Relaxed structures from a DFT study of these cases:
- RuO4 adsorbed on a full inhibitor layer of pyrrole (bound by pyrrole → C4H4N* + ½ H2; 3.9 per nm²) on bare TiN(100)
- the reaction RuO4 → RuO3* + O* at a full inhibitor layer of pyrrole (bound by pyrrole → C4H4N* + ½ H2; 3.9 per nm²), less one molecule per cell, on bare TiN(100)

They can include metastable forms and reference structures, such as a clean host or a free molecule. Learned potentials proposed many of the starting structures, and made any amorphous part.

A slab (C28H28N87O4RuTi80), relaxed in r2SCAN+rVV10 with the first 80 atoms held:
228
Lattice="13.3585 0 0 0 13.3585 0 0 0 27.5" pbc="T T F"
N 0 0 6
N 6.679 0 6
Ti 4.676 0.668 6
Ti 11.355 0.668 6
N 2.672 1.336 6
N 9.351 1.336 6
Ti 0.668 2.004 6
Ti 7.347 2.004 6
N 5.343 2.672 6
N 12.023 2.672 6
Ti 3.34 3.34 6
Ti 10.019 3.34 6
N 1.336 4.008 6
N 8.015 4.008 6
Ti 6.011 4.676 6
Ti 12.691 4.676 6
N 4.008 5.343 6
N 10.687 5.343 6
Ti 2.004 6.011 6
Ti 8.683 6.011 6
N 0 6.679 6
N 6.679 6.679 6
Ti 4.676 7.347 6
Ti 11.355 7.347 6
N 2.672 8.015 6
N 9.351 8.015 6
Ti 0.668 8.683 6
Ti 7.347 8.683 6
N 5.343 9.351 6
N 12.023 9.351 6
Ti 3.34 10.019 6
Ti 10.019 10.019 6
N 1.336 10.687 6
N 8.015 10.687 6
Ti 6.011 11.355 6
Ti 12.691 11.355 6
N 4.008 12.023 6
N 10.687 12.023 6
Ti 2.004 12.691 6
Ti 8.683 12.691 6
Ti 0 0 8.112
Ti 6.679 0 8.112
N 4.676 0.668 8.112
N 11.355 0.668 8.112
Ti 2.672 1.336 8.112
Ti 9.351 1.336 8.112
N 0.668 2.004 8.112
N 7.347 2.004 8.112
Ti 5.343 2.672 8.112
Ti 12.023 2.672 8.112
N 3.34 3.34 8.112
N 10.019 3.34 8.112
Ti 1.336 4.008 8.112
Ti 8.015 4.008 8.112
N 6.011 4.676 8.112
N 12.691 4.676 8.112
Ti 4.008 5.343 8.112
Ti 10.687 5.343 8.112
N 2.004 6.011 8.112
N 8.683 6.011 8.112
Ti 0 6.679 8.112
Ti 6.679 6.679 8.112
N 4.676 7.347 8.112
N 11.355 7.347 8.112
Ti 2.672 8.015 8.112
Ti 9.351 8.015 8.112
N 0.668 8.683 8.112
N 7.347 8.683 8.112
Ti 5.343 9.351 8.112
Ti 12.023 9.351 8.112
N 3.34 10.019 8.112
N 10.019 10.019 8.112
Ti 1.336 10.687 8.112
Ti 8.015 10.687 8.112
N 6.011 11.355 8.112
N 12.691 11.355 8.112
Ti 4.008 12.023 8.112
Ti 10.687 12.023 8.112
N 2.004 12.691 8.112
N 8.683 12.691 8.112
Ti 11.351 0.632 10.224
Ti 4.676 0.699 10.244
N 9.347 1.326 10.249
Ti 0.665 2.012 10.218
Ti 7.337 2.002 10.219
Ti 3.346 3.339 10.223
Ti 10.014 3.306 10.232
N 8.019 4.006 10.248
Ti 6.005 4.636 10.226
Ti 12.684 4.685 10.222
N 4.013 5.355 10.244
Ti 1.992 6.015 10.199
Ti 8.688 6.024 10.228
N 0.001 6.684 10.245
Ti 4.697 7.381 10.238
Ti 11.368 7.365 10.206
Ti 0.661 8.704 10.215
Ti 7.356 8.707 10.219
N 12.023 9.357 10.248
Ti 3.333 10.026 10.228
Ti 6.017 11.32 10.231
Ti 12.687 11.351 10.231
N 10.693 12.014 10.234
Ti 1.979 12.676 10.225
Ti 8.711 12.682 10.235
N 13.357 0.002 10.256
N 2.665 1.334 10.256
N 5.338 2.67 10.251
N 12.019 2.663 10.263
N 1.335 4.015 10.255
N 10.682 5.338 10.254
N 6.682 6.675 10.255
N 2.672 8.018 10.253
N 9.356 8.016 10.256
N 5.342 9.354 10.257
Ti 10.025 10.024 10.269
N 1.337 10.69 10.256
N 8.023 10.689 10.257
N 4.011 12.033 10.257
N 6.678 13.349 10.265
Ti 4.017 5.337 12.242
N 2.044 6.021 12.247
Ti 6.67 0.026 12.275
N 11.339 0.653 12.291
Ti 2.658 1.371 12.271
N 7.312 2.011 12.278
N 0.681 2.063 12.265
Ti 12.032 2.665 12.293
N 3.315 3.36 12.32
Ti 8.01 3.99 12.261
Ti 1.33 4.052 12.309
N 6.015 4.68 12.346
N 12.663 4.667 12.316
Ti 10.665 5.337 12.271
N 8.68 5.988 12.326
Ti 6.699 6.669 12.26
N 11.369 7.32 12.256
Ti 2.668 8.006 12.259
N 0.681 8.681 12.31
N 7.351 8.656 12.269
N 3.332 10.02 12.313
N 10.039 10.006 12.303
N 12.736 11.373 12.304
Ti 3.997 12.029 12.256
N 2.006 12.713 12.315
N 8.675 12.701 12.276
Ti 0.016 -0.001 12.416
N 4.667 0.671 12.386
Ti 9.347 1.327 12.431
N 10.02 3.328 12.356
Ti 13.343 6.646 12.389
N 4.678 7.337 12.355
Ti 9.357 7.982 12.376
N 6.005 11.363 12.37
Ti 5.331 2.674 12.491
Ti 5.335 9.33 12.482
Ti 12.096 9.312 12.515
Ti 1.346 10.711 12.538
Ti 7.971 10.696 12.528
Ti 10.71 12.042 12.696
O 11.825 9.275 14.253
O 8.264 10.492 14.256
N 13.35 0.524 14.39
N 9.013 1.316 14.422
N 0.346 6.359 14.406
O 10.655 11.801 14.389
N 5.167 2.82 14.514
N 5.37 9.265 14.515
N 1.43 10.805 14.535
H 0.197 4.218 14.554
N 9.437 7.84 14.64
H 11.373 1.298 14.704
C 0.821 5.089 14.707
Ru 10.028 9.842 14.677
H 3.567 10.59 14.698
H 9.44 3.367 14.801
H 5.709 4.871 14.806
H 4.643 7.272 14.812
H 8.263 12.703 14.812
H 2.041 0.162 14.855
C 12.431 1.44 14.873
H 11.385 6.957 14.881
C 1.183 0.806 15
H 4.506 0.853 15.04
C 10.32 6.814 14.982
C 1.206 7.238 15.011
H 7.355 8.134 15.013
H 1.024 8.305 14.972
C 8.225 0.389 15.08
C 8.887 2.498 15.116
C 8.176 7.439 15.067
H 6.105 11.203 15.064
C 2.662 10.917 15.178
H 12.786 11.137 15.215
C 5.303 3.977 15.253
C 5.01 8.168 15.282
C 4.671 1.868 15.372
C 5.786 10.234 15.408
C 1.956 5.178 15.504
C 0.469 11.093 15.479
C 9.618 5.791 15.574
C 8.251 6.184 15.623
C 2.201 6.549 15.697
C 13.045 2.255 15.819
C 1.035 1.863 15.888
H 2.516 4.353 15.914
H 10.054 4.901 16.001
H 7.434 5.629 16.058
C 7.64 0.98 16.186
C 8.062 2.326 16.211
H 2.968 7.001 16.302
H 12.556 3.01 16.418
O 10.047 9.889 16.367
H 1.807 2.261 16.526
C 2.466 11.258 16.498
C 4.51 2.401 16.635
C 4.918 3.756 16.558
C 5.207 8.435 16.616
C 5.707 9.761 16.696
C 1.066 11.365 16.689
H 7.004 0.487 16.904
H 7.794 3.076 16.938
H 3.244 11.371 17.237
H 4.93 4.481 17.359
H 5.024 7.761 17.439
H 4.163 1.871 17.509
H 5.98 10.302 17.589
H 0.547 11.621 17.599

A slab (C28H28N87O4RuTi80), relaxed in r2SCAN+rVV10 with the first 80 atoms held:
228
Lattice="13.3585 0 0 0 13.3585 0 0 0 27.5" pbc="T T F"
N 0 0 6
N 6.679 0 6
Ti 4.676 0.668 6
Ti 11.355 0.668 6
N 2.672 1.336 6
N 9.351 1.336 6
Ti 0.668 2.004 6
Ti 7.347 2.004 6
N 5.343 2.672 6
N 12.023 2.672 6
Ti 3.34 3.34 6
Ti 10.019 3.34 6
N 1.336 4.008 6
N 8.015 4.008 6
Ti 6.011 4.676 6
Ti 12.691 4.676 6
N 4.008 5.343 6
N 10.687 5.343 6
Ti 2.004 6.011 6
Ti 8.683 6.011 6
N 0 6.679 6
N 6.679 6.679 6
Ti 4.676 7.347 6
Ti 11.355 7.347 6
N 2.672 8.015 6
N 9.351 8.015 6
Ti 0.668 8.683 6
Ti 7.347 8.683 6
N 5.343 9.351 6
N 12.023 9.351 6
Ti 3.34 10.019 6
Ti 10.019 10.019 6
N 1.336 10.687 6
N 8.015 10.687 6
Ti 6.011 11.355 6
Ti 12.691 11.355 6
N 4.008 12.023 6
N 10.687 12.023 6
Ti 2.004 12.691 6
Ti 8.683 12.691 6
Ti 0 0 8.112
Ti 6.679 0 8.112
N 4.676 0.668 8.112
N 11.355 0.668 8.112
Ti 2.672 1.336 8.112
Ti 9.351 1.336 8.112
N 0.668 2.004 8.112
N 7.347 2.004 8.112
Ti 5.343 2.672 8.112
Ti 12.023 2.672 8.112
N 3.34 3.34 8.112
N 10.019 3.34 8.112
Ti 1.336 4.008 8.112
Ti 8.015 4.008 8.112
N 6.011 4.676 8.112
N 12.691 4.676 8.112
Ti 4.008 5.343 8.112
Ti 10.687 5.343 8.112
N 2.004 6.011 8.112
N 8.683 6.011 8.112
Ti 0 6.679 8.112
Ti 6.679 6.679 8.112
N 4.676 7.347 8.112
N 11.355 7.347 8.112
Ti 2.672 8.015 8.112
Ti 9.351 8.015 8.112
N 0.668 8.683 8.112
N 7.347 8.683 8.112
Ti 5.343 9.351 8.112
Ti 12.023 9.351 8.112
N 3.34 10.019 8.112
N 10.019 10.019 8.112
Ti 1.336 10.687 8.112
Ti 8.015 10.687 8.112
N 6.011 11.355 8.112
N 12.691 11.355 8.112
Ti 4.008 12.023 8.112
Ti 10.687 12.023 8.112
N 2.004 12.691 8.112
N 8.683 12.691 8.112
Ti 11.352 0.64 10.215
Ti 4.68 0.692 10.249
Ti 0.664 2.016 10.218
Ti 7.336 1.996 10.219
Ti 3.346 3.339 10.223
Ti 10.016 3.309 10.232
N 8.016 4.001 10.245
Ti 6.002 4.635 10.224
Ti 12.68 4.689 10.226
N 4.011 5.356 10.245
Ti 1.991 6.019 10.203
Ti 8.689 6.013 10.203
N -0.001 6.688 10.25
Ti 4.695 7.384 10.239
Ti 11.369 7.374 10.212
N 9.354 8.012 10.248
Ti 0.649 8.707 10.234
Ti 7.36 8.715 10.22
N 12.024 9.356 10.246
Ti 3.335 10.026 10.235
Ti 10.028 10.031 10.236
Ti 6.027 11.317 10.249
Ti 12.694 11.339 10.235
N 10.694 12.017 10.247
Ti 1.98 12.677 10.228
Ti 8.697 12.674 10.238
N -0.001 0.001 10.257
N 2.667 1.334 10.255
N 9.347 1.325 10.25
N 5.337 2.667 10.252
N 12.02 2.667 10.262
N 1.334 4.019 10.256
N 10.682 5.342 10.26
N 6.682 6.677 10.254
N 2.669 8.021 10.259
N 5.345 9.354 10.26
N 1.337 10.689 10.261
N 8.021 10.687 10.253
N 4.013 12.03 10.264
N 6.679 13.345 10.268
Ti 4.018 5.335 12.244
N 2.044 6.025 12.245
N 10.026 9.986 12.22
Ti 6.677 0.005 12.287
N 11.339 0.66 12.279
Ti 2.659 1.375 12.27
N 7.314 2.01 12.276
N 0.682 2.067 12.265
Ti 12.03 2.662 12.295
N 3.315 3.362 12.321
Ti 8.006 3.986 12.251
Ti 1.328 4.057 12.308
N 6.015 4.678 12.344
N 12.661 4.673 12.316
Ti 10.663 5.335 12.295
N 8.665 5.967 12.26
Ti 6.693 6.667 12.255
N 11.371 7.333 12.27
Ti 2.68 8.005 12.267
N 0.658 8.688 12.331
N 7.363 8.658 12.287
N 3.334 10.018 12.314
N 12.734 11.371 12.306
Ti 3.987 12.03 12.268
N 2.006 12.717 12.315
N 8.679 12.694 12.272
Ti 0.024 0.002 12.415
N 4.669 0.667 12.389
Ti 9.343 1.332 12.429
N 10.017 3.329 12.364
Ti 13.338 6.675 12.391
N 4.679 7.338 12.356
Ti 9.357 7.978 12.383
N 6.022 11.354 12.383
Ti 5.332 2.672 12.492
Ti 5.361 9.346 12.485
Ti 1.33 10.695 12.522
Ti 12.008 9.336 12.631
Ti 8.059 10.657 12.624
Ti 10.714 12.063 12.586
O 8.46 10.487 14.338
O 10.686 11.872 14.327
N 13.336 0.54 14.387
N 8.99 1.278 14.42
N 0.365 6.376 14.408
N 9.4 7.525 14.401
O 11.651 9.393 14.351
N 5.173 2.824 14.514
N 5.41 9.28 14.517
N 1.481 10.824 14.525
H 0.19 4.237 14.554
H 11.35 1.296 14.683
C 0.828 5.099 14.7
H 11.32 6.601 14.688
H 3.619 10.611 14.665
H 8.165 12.682 14.741
H 5.815 4.845 14.826
C 10.25 6.514 14.828
H 4.683 7.286 14.813
H 2.027 0.199 14.868
C 12.406 1.454 14.854
H 9.478 3.301 14.868
H 7.375 7.987 14.86
C 8.151 0.363 15.032
C 1.159 0.832 15.009
H 4.425 0.885 15.026
C 1.248 7.241 15
C 8.18 7.277 14.976
H 1.08 8.31 14.969
C 2.721 10.955 15.146
H 6.16 11.211 15.063
C 8.899 2.437 15.15
Ru 10.157 10.264 15.246
H 12.854 11.171 15.218
C 5.354 3.972 15.259
C 5.05 8.182 15.284
C 4.625 1.892 15.363
C 5.838 10.243 15.41
C 1.978 5.17 15.477
C 0.537 11.126 15.478
C 9.562 5.665 15.689
C 2.245 6.538 15.668
C 13.004 2.277 15.804
C 8.237 6.139 15.769
C 0.996 1.893 15.889
H 2.535 4.338 15.876
C 7.571 0.939 16.15
C 8.046 2.264 16.226
H 9.993 4.848 16.248
H 3.027 6.977 16.263
H 12.504 3.032 16.393
H 7.438 5.742 16.375
H 1.758 2.301 16.533
C 2.544 11.317 16.464
C 4.475 2.428 16.626
C 4.946 3.762 16.559
C 5.258 8.445 16.616
C 5.765 9.769 16.696
C 1.148 11.42 16.677
H 6.901 0.451 16.84
O 10.059 9.999 16.869
H 7.794 3.003 16.97
H 3.334 11.444 17.189
H 4.985 4.482 17.364
H 5.074 7.771 17.439
H 4.096 1.91 17.494
H 6.045 10.306 17.589
H 0.643 11.693 17.59

A slab (C28H28N87O4RuTi80), relaxed in r2SCAN+rVV10 with the first 80 atoms held:
228
Lattice="13.3585 0 0 0 13.3585 0 0 0 27.5" pbc="T T F"
N 0 0 6
N 6.679 0 6
Ti 4.676 0.668 6
Ti 11.355 0.668 6
N 2.672 1.336 6
N 9.351 1.336 6
Ti 0.668 2.004 6
Ti 7.347 2.004 6
N 5.343 2.672 6
N 12.023 2.672 6
Ti 3.34 3.34 6
Ti 10.019 3.34 6
N 1.336 4.008 6
N 8.015 4.008 6
Ti 6.011 4.676 6
Ti 12.691 4.676 6
N 4.008 5.343 6
N 10.687 5.343 6
Ti 2.004 6.011 6
Ti 8.683 6.011 6
N 0 6.679 6
N 6.679 6.679 6
Ti 4.676 7.347 6
Ti 11.355 7.347 6
N 2.672 8.015 6
N 9.351 8.015 6
Ti 0.668 8.683 6
Ti 7.347 8.683 6
N 5.343 9.351 6
N 12.023 9.351 6
Ti 3.34 10.019 6
Ti 10.019 10.019 6
N 1.336 10.687 6
N 8.015 10.687 6
Ti 6.011 11.355 6
Ti 12.691 11.355 6
N 4.008 12.023 6
N 10.687 12.023 6
Ti 2.004 12.691 6
Ti 8.683 12.691 6
Ti 0 0 8.112
Ti 6.679 0 8.112
N 4.676 0.668 8.112
N 11.355 0.668 8.112
Ti 2.672 1.336 8.112
Ti 9.351 1.336 8.112
N 0.668 2.004 8.112
N 7.347 2.004 8.112
Ti 5.343 2.672 8.112
Ti 12.023 2.672 8.112
N 3.34 3.34 8.112
N 10.019 3.34 8.112
Ti 1.336 4.008 8.112
Ti 8.015 4.008 8.112
N 6.011 4.676 8.112
N 12.691 4.676 8.112
Ti 4.008 5.343 8.112
Ti 10.687 5.343 8.112
N 2.004 6.011 8.112
N 8.683 6.011 8.112
Ti 0 6.679 8.112
Ti 6.679 6.679 8.112
N 4.676 7.347 8.112
N 11.355 7.347 8.112
Ti 2.672 8.015 8.112
Ti 9.351 8.015 8.112
N 0.668 8.683 8.112
N 7.347 8.683 8.112
Ti 5.343 9.351 8.112
Ti 12.023 9.351 8.112
N 3.34 10.019 8.112
N 10.019 10.019 8.112
Ti 1.336 10.687 8.112
Ti 8.015 10.687 8.112
N 6.011 11.355 8.112
N 12.691 11.355 8.112
Ti 4.008 12.023 8.112
Ti 10.687 12.023 8.112
N 2.004 12.691 8.112
N 8.683 12.691 8.112
Ti 4.684 0.7 10.234
Ti 11.36 0.661 10.227
Ti 0.662 2.008 10.221
Ti 7.341 2 10.225
Ti 3.348 3.334 10.225
Ti 10.02 3.327 10.241
N 8.018 4.007 10.249
Ti 6.006 4.639 10.232
Ti 12.683 4.689 10.228
N 4.013 5.351 10.246
Ti 1.993 6.013 10.198
Ti 8.696 6.029 10.209
N 6.679 6.669 10.248
Ti 11.357 7.337 10.219
Ti 4.688 7.383 10.232
N 2.673 8.015 10.249
Ti 0.671 8.692 10.228
Ti 7.354 8.679 10.224
N 12.023 9.357 10.248
Ti 3.325 10.022 10.227
Ti 10.011 10.007 10.236
N 8.014 10.686 10.249
Ti 6.003 11.318 10.239
Ti 12.711 11.37 10.225
N 4.005 12.031 10.25
Ti 1.978 12.677 10.23
Ti 8.685 12.708 10.203
N 13.356 0.008 10.259
N 2.667 1.332 10.256
N 9.353 1.337 10.261
N 5.343 2.67 10.254
N 12.024 2.674 10.257
N 1.337 4.014 10.255
N 10.682 5.338 10.257
N 0 6.684 10.253
N 9.358 8.015 10.266
N 5.342 9.351 10.255
N 1.335 10.687 10.255
N 10.684 12.017 10.253
N 6.673 13.348 10.251
Ti 4.02 5.339 12.241
N 2.046 6.022 12.231
Ti 12.033 9.357 12.243
Ti 4.012 12.021 12.238
N 8.648 12.662 12.233
Ti 6.7 0 12.266
N 11.353 0.668 12.283
Ti 2.651 1.358 12.266
N 7.355 2.002 12.317
N 0.692 2.054 12.278
Ti 12.04 2.668 12.293
N 3.324 3.353 12.335
Ti 1.345 4.05 12.309
Ti 8.007 3.991 12.251
N 12.664 4.675 12.32
Ti 10.658 5.342 12.323
N 8.657 5.983 12.255
Ti 6.702 6.681 12.25
N 4.676 7.336 12.349
N 11.388 7.36 12.295
Ti 2.66 8.007 12.263
N 0.659 8.674 12.313
N 7.373 8.67 12.316
N 3.331 10.023 12.333
Ti 8.006 10.67 12.258
Ti 10.645 12.025 12.294
N 2.005 12.698 12.331
N 4.668 0.657 12.36
Ti 9.375 1.344 12.415
N 10.014 3.331 12.393
N 6.015 4.676 12.359
Ti 13.347 6.668 12.397
Ti 9.39 8.025 12.432
N 10.018 10.015 12.386
N 6.008 11.354 12.362
N 12.678 11.364 12.35
Ti 13.343 13.351 12.425
Ti 5.324 2.658 12.477
Ti 5.332 9.331 12.463
Ti 1.329 10.697 12.487
N 13.306 0.513 14.425
N 9.411 0.736 14.434
N 0.444 6.292 14.413
N 9.57 7.419 14.438
N 5.271 2.621 14.504
H 0.299 4.149 14.529
N 5.42 9.219 14.485
N 1.242 10.624 14.498
H 11.35 6.215 14.594
H 11.1 12.775 14.641
H 11.495 1.66 14.664
C 0.936 5.016 14.656
C 10.266 6.233 14.68
C 10.018 12.873 14.705
C 8.142 0.644 14.939
H 4.519 0.662 14.94
H 7.475 1.494 14.927
C 12.554 1.586 14.881
H 6.017 4.586 14.892
H 4.883 7.194 14.886
H 12.488 10.758 14.856
H 6.031 11.216 14.881
C 1.338 7.152 14.988
C 8.352 7.268 15.027
H 7.628 8.07 15.006
H 1.157 8.219 14.987
H 3.327 10.422 14.98
H 1.882 13.155 14.96
C 1.143 0.574 15.092
C 4.861 1.605 15.341
C 5.658 3.665 15.322
C 5.202 8.135 15.304
C 5.828 10.249 15.303
C 0.108 10.601 15.286
C 2.116 5.083 15.394
C 9.468 5.366 15.43
C 2.318 10.49 15.357
C 9.132 12.034 15.375
C 7.93 12.757 15.519
C 8.243 6.022 15.642
C 2.372 6.45 15.603
H 2.687 4.244 15.767
H 9.762 4.403 15.825
H 9.354 11.058 15.782
C 13.259 2.267 15.866
C 1.153 1.638 15.985
H 7.055 12.469 16.077
H 7.409 5.669 16.227
H 3.164 6.889 16.187
H 12.891 3.093 16.455
C 5.508 3.311 16.646
C 5.459 8.472 16.616
C 5.861 9.832 16.618
C 0.456 10.462 16.611
H 1.956 1.887 16.662
C 4.995 1.989 16.659
C 1.872 10.397 16.657
H 13.132 10.426 17.447
H 4.769 1.383 17.522
H 5.745 3.922 17.504
H 5.373 7.822 17.474
H 2.495 10.29 17.531
H 6.125 10.437 17.473
O 8.165 1.575 18.224
O 6.344 12.864 18.438
O 9.062 12.335 18.591
Ru 7.847 0.092 18.979
O 7.792 0.306 20.655

A slab (C28H28N87O4RuTi80), relaxed in r2SCAN+rVV10 with the first 80 atoms held:
228
Lattice="13.3585 0 0 0 13.3585 0 0 0 27.5" pbc="T T F"
N 0 0 6
N 6.679 0 6
Ti 4.676 0.668 6
Ti 11.355 0.668 6
N 2.672 1.336 6
N 9.351 1.336 6
Ti 0.668 2.004 6
Ti 7.347 2.004 6
N 5.343 2.672 6
N 12.023 2.672 6
Ti 3.34 3.34 6
Ti 10.019 3.34 6
N 1.336 4.008 6
N 8.015 4.008 6
Ti 6.011 4.676 6
Ti 12.691 4.676 6
N 4.008 5.343 6
N 10.687 5.343 6
Ti 2.004 6.011 6
Ti 8.683 6.011 6
N 0 6.679 6
N 6.679 6.679 6
Ti 4.676 7.347 6
Ti 11.355 7.347 6
N 2.672 8.015 6
N 9.351 8.015 6
Ti 0.668 8.683 6
Ti 7.347 8.683 6
N 5.343 9.351 6
N 12.023 9.351 6
Ti 3.34 10.019 6
Ti 10.019 10.019 6
N 1.336 10.687 6
N 8.015 10.687 6
Ti 6.011 11.355 6
Ti 12.691 11.355 6
N 4.008 12.023 6
N 10.687 12.023 6
Ti 2.004 12.691 6
Ti 8.683 12.691 6
Ti 0 0 8.112
Ti 6.679 0 8.112
N 4.676 0.668 8.112
N 11.355 0.668 8.112
Ti 2.672 1.336 8.112
Ti 9.351 1.336 8.112
N 0.668 2.004 8.112
N 7.347 2.004 8.112
Ti 5.343 2.672 8.112
Ti 12.023 2.672 8.112
N 3.34 3.34 8.112
N 10.019 3.34 8.112
Ti 1.336 4.008 8.112
Ti 8.015 4.008 8.112
N 6.011 4.676 8.112
N 12.691 4.676 8.112
Ti 4.008 5.343 8.112
Ti 10.687 5.343 8.112
N 2.004 6.011 8.112
N 8.683 6.011 8.112
Ti 0 6.679 8.112
Ti 6.679 6.679 8.112
N 4.676 7.347 8.112
N 11.355 7.347 8.112
Ti 2.672 8.015 8.112
Ti 9.351 8.015 8.112
N 0.668 8.683 8.112
N 7.347 8.683 8.112
Ti 5.343 9.351 8.112
Ti 12.023 9.351 8.112
N 3.34 10.019 8.112
N 10.019 10.019 8.112
Ti 1.336 10.687 8.112
Ti 8.015 10.687 8.112
N 6.011 11.355 8.112
N 12.691 11.355 8.112
Ti 4.008 12.023 8.112
Ti 10.687 12.023 8.112
N 2.004 12.691 8.112
N 8.683 12.691 8.112
Ti 11.351 0.633 10.225
Ti 4.677 0.698 10.244
Ti 0.663 2.013 10.219
Ti 7.336 2.001 10.219
Ti 3.346 3.34 10.223
Ti 10.015 3.306 10.232
N 8.019 4.006 10.247
Ti 6.005 4.637 10.225
Ti 12.684 4.683 10.222
N 4.012 5.355 10.244
Ti 1.991 6.014 10.199
Ti 8.689 6.025 10.227
N 0.001 6.684 10.245
Ti 4.697 7.381 10.238
Ti 11.368 7.364 10.206
Ti 0.661 8.704 10.216
Ti 7.356 8.707 10.219
N 12.024 9.356 10.248
Ti 3.333 10.026 10.228
Ti 6.017 11.321 10.231
Ti 12.688 11.351 10.232
N 10.693 12.014 10.234
Ti 1.979 12.676 10.226
Ti 8.711 12.681 10.235
N 13.357 0.002 10.257
N 2.665 1.334 10.255
N 9.347 1.326 10.25
N 5.338 2.67 10.251
N 12.018 2.663 10.264
N 1.335 4.015 10.255
N 10.682 5.338 10.255
N 6.682 6.676 10.255
N 2.672 8.018 10.253
N 9.356 8.016 10.256
N 5.342 9.354 10.257
Ti 10.026 10.024 10.269
N 1.336 10.69 10.256
N 8.022 10.688 10.257
N 4.01 12.033 10.257
N 6.679 13.349 10.265
Ti 4.017 5.338 12.242
N 2.044 6.021 12.247
Ti 6.672 0.028 12.278
N 11.337 0.652 12.29
Ti 2.66 1.37 12.268
N 7.313 2.013 12.277
N 0.682 2.062 12.266
Ti 12.032 2.663 12.298
N 3.315 3.361 12.319
Ti 8.009 3.991 12.256
Ti 1.33 4.052 12.31
N 6.015 4.68 12.344
N 12.662 4.666 12.317
Ti 10.665 5.335 12.272
N 8.68 5.987 12.325
Ti 6.698 6.67 12.26
N 11.369 7.32 12.257
Ti 2.668 8.006 12.259
N 0.681 8.68 12.31
N 7.351 8.656 12.268
N 3.331 10.021 12.314
N 10.04 10.005 12.302
N 12.735 11.373 12.305
Ti 3.998 12.03 12.255
N 2.006 12.714 12.318
N 8.675 12.7 12.274
Ti 0.016 0 12.417
N 4.667 0.671 12.387
Ti 9.346 1.327 12.43
N 10.019 3.328 12.358
Ti 13.343 6.646 12.39
N 4.678 7.337 12.356
Ti 9.357 7.982 12.377
N 6.005 11.363 12.37
Ti 5.331 2.675 12.489
Ti 5.335 9.33 12.482
Ti 12.096 9.311 12.515
Ti 1.347 10.712 12.539
Ti 7.97 10.695 12.526
Ti 10.709 12.041 12.697
O 11.823 9.275 14.253
O 8.264 10.488 14.253
N 13.335 0.535 14.39
N 8.997 1.301 14.423
N 0.346 6.357 14.407
O 10.65 11.799 14.391
N 5.169 2.825 14.511
N 5.371 9.265 14.514
N 1.425 10.804 14.537
H 0.2 4.215 14.552
N 9.439 7.836 14.639
H 11.358 1.314 14.689
C 0.824 5.087 14.704
Ru 10.027 9.84 14.679
H 3.561 10.584 14.706
H 9.441 3.341 14.834
H 5.737 4.868 14.801
H 4.649 7.271 14.816
H 8.23 12.688 14.783
H 2.02 0.164 14.873
C 12.415 1.458 14.861
H 11.386 6.949 14.876
C 1.16 0.807 15.016
H 4.482 0.868 15.039
C 10.321 6.808 14.979
C 1.207 7.236 15.012
H 7.357 8.132 15.014
H 1.023 8.302 14.975
C 8.198 0.371 15.064
C 8.883 2.47 15.136
C 8.177 7.436 15.067
H 6.104 11.205 15.058
C 5.319 3.981 15.249
C 2.655 10.909 15.185
H 12.779 11.139 15.211
C 5.012 8.169 15.284
C 4.657 1.881 15.37
C 5.785 10.237 15.406
C 1.96 5.175 15.499
C 0.461 11.092 15.478
C 9.618 5.786 15.572
C 8.252 6.18 15.623
C 2.204 6.546 15.695
C 13.022 2.266 15.818
C 1.009 1.864 15.904
H 2.522 4.349 15.906
H 10.054 4.895 15.998
H 7.435 5.627 16.061
C 7.62 0.948 16.181
C 8.056 2.289 16.23
H 2.972 6.998 16.299
H 12.531 3.023 16.412
O 10.042 9.882 16.369
C 2.456 11.243 16.505
H 1.775 2.258 16.551
C 4.503 2.418 16.632
C 4.93 3.766 16.554
C 5.208 8.44 16.617
C 5.705 9.767 16.695
C 1.055 11.354 16.692
H 6.978 0.45 16.891
H 7.797 3.03 16.97
H 3.231 11.35 17.248
H 4.953 4.491 17.355
H 5.025 7.768 17.442
H 4.148 1.893 17.506
H 5.978 10.311 17.586
H 0.533 11.608 17.602
